Relaxed surfaces of YMn2SiSn (I4mm)

Miller indices refer to the conventional cell with roughly a = 4.1 Å, c = 11.3 Å. A slab's termination, or an adsorbate's site, needn't be the most stable one. Unless it was free, the lattice is the bulk crystal's, which may come from another functional.

A (001) slab (16 Mn, 8 Si, 8 Sn and 8 Y atoms), relaxed in r2SCAN with the first 12 atoms held:
40
Lattice="8.2148 0 0 0.0265 8.2147 0 0 0 25.3686" pbc="T T F"
Si 2.101 2.013 10.809
Si 6.206 2.015 10.759
Si 2.112 6.122 10.759
Si 6.222 6.12 10.809
Y 0.061 4.059 11.954
Y 4.152 4.076 11.998
Y 0.058 8.183 11.998
Y 4.182 8.167 11.954
Sn 2.128 1.985 13.445
Sn 6.225 1.996 13.371
Sn 2.131 6.104 13.371
Sn 6.249 6.093 13.445
Sn 4.234 3.994 7.467
Sn 0.139 8.101 7.467
Sn 4.063 0.045 7.594
Sn 8.183 4.152 7.594
Mn 0.052 2.007 9.343
Mn 2.114 4.061 9.343
Mn 4.173 6.114 9.343
Mn 6.234 8.169 9.343
Mn 4.148 2.067 9.423
Mn 6.161 4.074 9.423
Mn 0.054 6.175 9.423
Mn 2.066 8.181 9.423
Mn 0.052 1.98 15.142
Mn 2.14 4.061 15.142
Mn 4.173 6.088 15.142
Mn 6.261 8.169 15.142
Mn 4.197 2.02 15.155
Mn 6.208 4.024 15.155
Mn 0.103 6.127 15.155
Mn 2.114 8.132 15.155
Si 0.068 4.053 16.685
Si 4.17 4.057 16.73
Si 0.076 8.165 16.73
Si 4.188 8.16 16.685
Y 2.115 1.999 17.409
Y 6.219 2.002 17.436
Y 2.125 6.109 17.436
Y 6.235 6.107 17.409

A (103) slab (16 Mn, 8 Si, 8 Sn and 8 Y atoms, net moment 1.5 μB), relaxed in r2SCAN with the first 20 atoms held:
40
Lattice="8.2148 0 0 2.0492 8.4255 0 0 0 25.0785" pbc="T T F"
Mn 2.092 3.842 10.439
Mn 6.206 3.873 10.464
Sn 2.106 6.517 10.598
Sn 6.203 6.575 10.552
Y 6.205 0.625 10.912
Y 2.081 0.608 10.955
Si 8.255 2.952 11.435
Si 4.15 2.917 11.47
Mn 8.245 5.366 11.845
Mn 4.178 5.369 11.851
Mn 6.213 6.857 13.228
Sn 8.274 1.165 13.34
Mn 2.111 6.889 13.253
Sn 4.178 1.107 13.387
Y 2.11 3.641 13.701
Y 6.201 3.624 13.744
Si 4.161 5.968 14.224
Si 8.271 5.932 14.259
Mn 4.151 8.381 14.633
Mn 8.299 8.384 14.64
Sn 2.107 3.66 7.594
Sn 6.169 3.657 7.607
Mn 6.203 0.957 7.741
Mn 2.07 0.964 7.78
Y 4.141 5.978 8.293
Y 8.26 5.85 8.417
Si 2.074 8.241 8.563
Si 6.181 8.31 8.568
Mn 4.133 2.41 9.027
Mn 8.244 2.42 8.974
Mn 4.151 1.427 16.066
Mn 8.321 1.429 16.082
Sn 4.184 4.297 16.328
Y 2.109 6.712 16.439
Y 6.239 6.72 16.401
Sn 8.299 4.281 16.466
Si 6.234 0.438 17.003
Si 2.128 0.28 17.101
Mn 2.162 2.741 17.176
Mn 6.221 2.828 17.2

A (105) slab (24 Mn, 12 Si, 12 Sn and 12 Y atoms, net moment 3.2 μB), relaxed in r2SCAN with the first 26 atoms held:
60
Lattice="8.2148 0 0 1.9963 11.7332 0 0 0 27.1059" pbc="T T F"
Y 8.18 1.948 11.416
Y 4.089 1.983 11.445
Si 4.031 11.313 11.368
Si 8.136 11.335 11.413
Sn 1.992 4.45 11.725
Sn 6.111 4.423 11.655
Mn 1.987 7.089 12.194
Mn 6.101 7.055 12.216
Mn 4.068 5.278 13.205
Mn 8.135 5.285 13.205
Si 4.042 7.749 13.416
Si 8.152 7.727 13.371
Y 1.991 10.13 13.448
Y 6.082 10.095 13.418
Sn 2.016 0.837 13.658
Sn 6.113 0.864 13.728
Mn 2.006 3.469 14.219
Mn 6.108 3.503 14.197
Mn 4.041 1.699 15.208
Mn 8.189 1.692 15.208
Si 4.058 4.141 15.374
Si 8.163 4.163 15.418
Y 1.988 6.509 15.421
Y 6.112 6.544 15.451
Sn 4.015 9.011 15.73
Sn 8.133 8.984 15.661
Sn 2.149 11.381 7.591
Sn 5.903 11.351 7.575
Mn 4.041 2.318 8.261
Mn 8.222 2.343 8.265
Mn 6.133 0.627 9.094
Mn 2.039 0.772 9.23
Si 6.128 3.242 9.281
Si 2.025 3.339 9.332
Sn 2.01 8.045 9.446
Sn 6.081 8.038 9.467
Y 4.05 5.603 9.611
Y 8.17 5.702 9.747
Mn 1.99 10.658 10.199
Mn 6.078 10.667 10.2
Mn 4.042 8.831 11.151
Mn 8.152 8.821 11.153
Mn 8.135 11.642 16.225
Mn 4.008 11.665 16.196
Mn 6.091 9.921 17.095
Mn 1.942 9.896 17.161
Y 2.008 2.931 17.309
Y 6.129 2.896 17.285
Si 4.074 0.692 17.546
Si 8.188 0.694 17.54
Sn 4.064 5.257 17.847
Sn 8.135 5.243 17.959
Mn 8.174 8.071 18.237
Mn 4.006 8.081 18.25
Mn 2.009 6.552 19.017
Mn 6.074 6.496 19.074
Y 4.01 10.998 19.182
Y 8.15 11.003 19.201
Si 6.087 8.895 19.336
Si 1.977 8.979 19.507

A (116) slab (32 Mn, 16 Si, 16 Sn and 16 Y atoms), relaxed in r2SCAN with the first 30 atoms held:
80
Lattice="10.4404 0 0 0 11.6361 0 0 0 27.4694" pbc="T T F"
Mn 1.277 1.44 11.515
Mn 1.277 4.378 11.515
Mn 1.277 7.258 11.515
Mn 1.277 10.196 11.515
Si 3.231 0 11.835
Si 3.231 5.818 11.835
Sn 7.163 2.909 12.47
Sn 7.163 8.727 12.47
Y 3.897 2.909 12.828
Y 3.897 8.727 12.828
Mn 9.313 1.436 13.093
Mn 9.313 4.382 13.093
Mn 9.313 7.255 13.093
Mn 9.313 10.2 13.093
Si 0.835 2.909 13.464
Si 0.835 8.727 13.464
Sn 4.684 0 14.006
Sn 4.684 5.818 14.006
Y 1.476 0 14.466
Y 1.476 5.818 14.466
Mn 6.866 1.44 14.693
Mn 6.866 4.378 14.693
Mn 6.866 7.258 14.693
Mn 6.866 10.196 14.693
Si 8.82 0 15.013
Si 8.82 5.818 15.013
Sn 2.312 2.909 15.648
Sn 2.312 8.727 15.648
Y 9.487 2.909 16.006
Y 9.487 8.727 16.006
Sn 3.964 0 7.511
Sn 3.964 5.818 7.511
Mn 6.181 1.433 8.337
Mn 6.181 4.385 8.337
Mn 6.181 7.251 8.337
Mn 6.181 10.204 8.337
Y 1.002 0 8.514
Si 8.247 0 8.546
Y 1.002 5.818 8.514
Si 8.247 5.818 8.546
Sn 1.492 2.909 9.132
Sn 1.492 8.727 9.132
Y 8.779 2.909 9.723
Y 8.779 8.727 9.723
Mn 3.688 1.433 9.857
Mn 3.688 4.385 9.857
Mn 3.688 7.251 9.857
Mn 3.688 10.203 9.857
Si 5.676 2.909 10.286
Si 5.676 8.727 10.286
Sn 9.492 0 10.873
Sn 9.492 5.818 10.873
Y 6.317 0 11.312
Y 6.317 5.818 11.312
Mn 4.512 1.472 16.24
Mn 4.512 4.346 16.24
Mn 4.512 7.29 16.24
Mn 4.512 10.164 16.24
Si 6.528 2.909 16.712
Si 6.528 8.727 16.712
Sn 10.274 0 17.194
Sn 10.274 5.818 17.194
Y 7.087 0 17.679
Y 7.087 5.818 17.679
Mn 2.081 1.436 17.899
Mn 2.081 4.382 17.899
Mn 2.081 7.254 17.899
Mn 2.081 10.2 17.899
Si 4.099 0 18.183
Si 4.099 5.818 18.183
Y 4.545 2.909 19.047
Y 4.545 8.727 19.047
Sn 7.684 2.909 19.208
Sn 7.684 8.727 19.208
Mn 10.122 1.593 19.361
Mn 10.122 4.225 19.361
Mn 10.122 7.411 19.361
Mn 10.122 10.043 19.361
Si 1.721 2.909 19.877
Si 1.721 8.727 19.877
